Relaxed structures: AgIn4AlTe8

The amount of I in AgIn4AlTe8 was varied, by putting it in place of one Te atom (next to 1 Al and 2 In) in cells of 28 and 14 atoms. In each cell the atoms and the lattice relaxed.

AgIn4AlTe8 (P-42m), relaxed in LDA (GPAW):
{"group": "P-42m", "cell": {"a": 6.107, "c": 12.083}, "sites": [["Ag", "1a", 0, 0, 0], ["Al", "1b", 0.5, 0.5, 0.5], ["In", "4m", 0, 0.5, 0.2474], ["Te", "4n", 0.2316, 0.2316, 0.603], ["Te", "4n", 0.2743, 0.2743, 0.109]]}

AgIn4AlTe8 (P-42m), relaxed in LAK (VASP):
{"group": "P-42m", "cell": {"a": 6.4, "c": 12.845}, "sites": [["Ag", "1a", 0, 0, 0], ["Al", "1b", 0.5, 0.5, 0.5], ["In", "4m", 0, 0.5, 0.253], ["Te", "4n", 0.243, 0.243, 0.6032], ["Te", "4n", 0.2661, 0.2661, 0.122]]}

AgIn4AlTe8 (P-42m), relaxed in HSE06 (our DFT code):
{"group": "P-42m", "cell": {"a": 6.275, "c": 12.583}, "sites": [["Ag", "1a", 0, 0, 0], ["Al", "1b", 0.5, 0.5, 0.5], ["In", "4m", 0, 0.5, 0.2523], ["Te", "4n", 0.241, 0.241, 0.6038], ["Te", "4n", 0.2663, 0.2663, 0.121]]}

I substituting for Te (next to 1 Al and 2 In) in AgIn4AlTe8 (P-42m), 6.25% I, relaxed in r2SCAN (our DFT code):
28
Lattice="6.3602 6.3602 0.0283 6.3719 -6.3719 0 -6.3935 -0.0216 -12.4508" pbc="T T T"
Ag 6.333 -0.039 -12.418
Te 1.588 -1.782 -11.027
Te -1.782 1.588 -11.027
Te 4.643 1.68 -10.982
Te 1.68 4.643 -10.982
In 3.271 -0.213 -9.48
In -0.213 3.271 -9.48
In -0.035 -3.254 -9.297
In -3.254 -0.035 -9.297
Te 1.527 -4.845 -7.485
Te 4.812 -1.56 -7.467
Te -1.538 -1.538 -7.522
I 1.668 1.668 -7.528
Al 3.162 -3.21 -6.188
Al 3.272 3.272 -6.049
Te 4.823 -4.834 -4.93
Te 1.538 -1.549 -4.93
Te 7.899 -1.546 -4.875
Te 4.825 1.527 -4.875
In 6.349 -3.22 -3.08
In 3.152 -0.023 -3.08
In 9.555 0 -3.065
In 6.372 3.183 -3.065
Te 4.66 -1.711 -1.448
Te 1.692 1.692 -1.431
Te 8.075 1.703 -1.419
Te 4.666 4.666 -1.426
Ag 6.366 -0.006 -0.054

I substituting for Te (next to 1 Al and 2 In) in AgIn4AlTe8 (P-42m), 6.25% I, relaxed in PBEsol (our DFT code):
28
Lattice="6.2637 6.2637 0.0312 6.2712 -6.2712 0 -6.298 -0.0269 -12.154" pbc="T T T"
Ag 6.222 -0.049 -12.102
Te 1.602 -1.814 -10.874
Te -1.814 1.602 -10.874
Te 4.528 1.706 -10.822
Te 1.706 4.528 -10.822
In 3.231 -0.215 -9.294
In -0.215 3.231 -9.294
In -0.041 -3.203 -9.111
In -3.203 -0.041 -9.111
Te 1.46 -4.812 -7.286
Te -1.462 -1.462 -7.323
I 1.62 1.62 -7.346
Te 4.787 -1.485 -7.245
Al 3.114 -3.157 -6.039
Al 3.228 3.228 -5.898
Te 4.786 -4.806 -4.831
Te 1.465 -1.486 -4.831
Te 7.722 -1.484 -4.776
Te 4.787 1.451 -4.776
In 6.244 -3.178 -2.963
In 3.093 -0.027 -2.963
In 9.401 -0.005 -2.962
In 6.266 3.13 -2.962
Te 4.547 -1.724 -1.3
Te 1.704 1.704 -1.278
Te 7.986 1.715 -1.292
Te 4.552 4.552 -1.296
Ag 6.268 -0.003 -0.032

I substituting for Te (next to 1 Al and 2 In) in AgIn4AlTe8 (P-42m), 6.25% I, relaxed in HSE06 (our DFT code):
28
Lattice="6.363 6.363 0.0249 6.3654 -6.3654 0 -6.3883 -0.0229 -12.4967" pbc="T T T"
Te 1.582 -1.782 -11.037
Te -1.782 1.582 -11.037
Te 4.66 1.692 -10.994
Te 1.692 4.66 -10.994
In 3.269 -0.199 -9.504
In -0.199 3.269 -9.504
In -0.03 -3.249 -9.317
In -3.249 -0.03 -9.317
Te -1.543 -1.543 -7.553
Te 1.523 -4.843 -7.512
Te 4.796 -1.57 -7.498
I 1.683 1.683 -7.532
Al 3.157 -3.209 -6.216
Al 3.278 3.278 -6.072
Te 4.81 -4.823 -4.947
Te 1.542 -1.555 -4.947
Te 7.905 -1.537 -4.896
Te 4.829 1.54 -4.896
In 6.347 -3.208 -3.111
In 3.157 -0.019 -3.111
In 9.554 0.01 -3.097
In 6.376 3.189 -3.097
Te 4.658 -1.707 -1.487
Te 1.685 1.685 -1.475
Te 8.063 1.697 -1.457
Te 4.673 4.673 -1.467
Ag 6.358 -0.008 -0.047
Ag 6.358 6.358 0.026

I substituting for Te (next to 1 Al and 2 In) in AgIn4AlTe8 (P-42m), 6.25% I, relaxed in LDA (SIESTA):
28
Lattice="6.1763 6.1763 0.0348 6.1809 -6.1809 0 -6.2127 -0.0318 -12.0147" pbc="T T T"
Ag 6.107 -0.074 -11.947
Te 1.615 -1.814 -10.804
Te -1.814 1.615 -10.804
Te 4.425 1.716 -10.75
Te 1.716 4.425 -10.75
In 3.191 -0.206 -9.197
In -0.206 3.191 -9.197
In -0.04 -3.158 -9.029
In -3.158 -0.04 -9.029
Te 1.408 -4.773 -7.184
Te -1.416 -1.416 -7.229
I 1.552 1.552 -7.227
Te 4.745 -1.436 -7.133
Al 3.066 -3.115 -5.967
Al 3.182 3.182 -5.833
Te 4.747 -4.766 -4.795
Te 1.415 -1.434 -4.795
Te 7.586 -1.436 -4.735
Te 4.745 1.405 -4.735
In 6.154 -3.134 -2.915
In 3.047 -0.027 -2.915
In 9.273 -0.005 -2.907
In 6.176 3.092 -2.907
Te 4.461 -1.72 -1.231
Te 1.686 1.686 -1.208
Te 7.911 1.73 -1.227
Te 4.437 4.437 -1.22
Ag 6.19 0.009 -0.03

I substituting for Te (next to 1 Al and 2 In) in AgIn4AlTe8 (P-42m), 12.5% I, relaxed in r2SCAN (our DFT code):
14
Lattice="0.0436 -6.3675 -0.0795 6.3675 -0.0436 0.0795 0.1527 0.1527 12.5652" pbc="T T T"
Ag 6.326 -0.085 0.08
Te 4.569 -4.785 1.339
Te 1.626 -1.842 1.339
In 6.173 -3.258 3.055
In 3.153 -0.238 3.055
I 1.856 -4.555 5.011
Te 4.956 -1.455 4.973
Al 3.439 -2.973 6.483
Te 5.022 -4.706 7.641
Te 1.705 -1.389 7.641
In 3.35 -6.241 9.448
In 0.17 -3.061 9.448
Te 1.876 -4.535 11.108
Te 4.811 -1.6 11.131

I substituting for Te (next to 1 Al and 2 In) in AgIn4AlTe8 (P-42m), 12.5% I, relaxed in PBEsol (our DFT code):
14
Lattice="0.0323 -6.2733 -0.0711 6.2733 -0.0323 0.0711 0.1381 0.1381 12.235" pbc="T T T"
Ag 6.232 -0.074 0.074
Te 4.455 -4.658 1.202
Te 1.647 -1.851 1.202
In 6.073 -3.171 2.934
In 3.135 -0.233 2.934
I 1.789 -4.516 4.854
Te 4.928 -1.377 4.894
Al 3.376 -2.93 6.324
Te 4.961 -4.698 7.416
Te 1.607 -1.345 7.416
In 3.266 -6.164 9.236
In 0.142 -3.04 9.236
Te 1.87 -4.436 10.935
Te 4.677 -1.629 10.942

I substituting for Te (next to 1 Al and 2 In) in AgIn4AlTe8 (P-42m), 12.5% I, relaxed in LDA (GPAW):
14
Lattice="0.0261 -6.1619 -0.076 6.1619 -0.0261 0.076 0.1471 0.1471 12.1045" pbc="T T T"
Ag 6.114 -0.074 0.074
Te 4.36 -4.573 1.181
Te 1.615 -1.828 1.181
In 5.957 -3.12 2.907
In 3.068 -0.231 2.907
I 1.748 -4.44 4.805
Te 4.875 -1.313 4.841
Al 3.334 -2.854 6.262
Te 4.904 -4.624 7.335
Te 1.564 -1.284 7.335
In 3.208 -6.039 9.132
In 0.149 -2.98 9.132
Te 1.848 -4.34 10.831
Te 4.595 -1.593 10.833

I substituting for Te (next to 1 Al and 2 In) in AgIn4AlTe8 (P-42m), 12.5% I, relaxed in LAK (VASP):
14
Lattice="0.0533 -6.5051 -0.0829 6.5051 -0.0533 0.0829 0.1584 0.1584 12.8957" pbc="T T T"
Te 4.683 -4.906 1.413
Te 1.652 -1.876 1.413
In 6.312 -3.342 3.145
In 3.216 -0.246 3.145
Te 5.02 -1.538 5.081
I 1.91 -4.649 5.21
Al 3.502 -3.056 6.649
Te 5.12 -4.786 7.849
Te 1.773 -1.438 7.849
In 3.441 -6.386 9.679
In 0.172 -3.118 9.679
Te 1.929 -4.629 11.331
Te 4.942 -1.616 11.384
Ag 6.65 0.092 12.971

I substituting for Te (next to 1 Al and 2 In) in AgIn4AlTe8 (P-42m), 12.5% I, relaxed in HSE06 (our DFT code):
14
Lattice="0.0584 -6.3848 -0.0645 6.3848 -0.0584 0.0645 0.1233 0.1233 12.5448" pbc="T T T"
Te 4.605 -4.816 1.367
Te 1.627 -1.838 1.367
In 6.198 -3.27 3.059
In 3.173 -0.245 3.059
I 1.843 -4.6 5.002
Te 4.936 -1.507 4.964
Al 3.422 -3.022 6.473
Te 5.009 -4.746 7.626
Te 1.698 -1.435 7.626
In 3.352 -6.29 9.432
In 0.154 -3.091 9.432
Te 1.877 -4.566 11.069
Te 4.81 -1.633 11.08
Ag 6.486 0.043 12.597
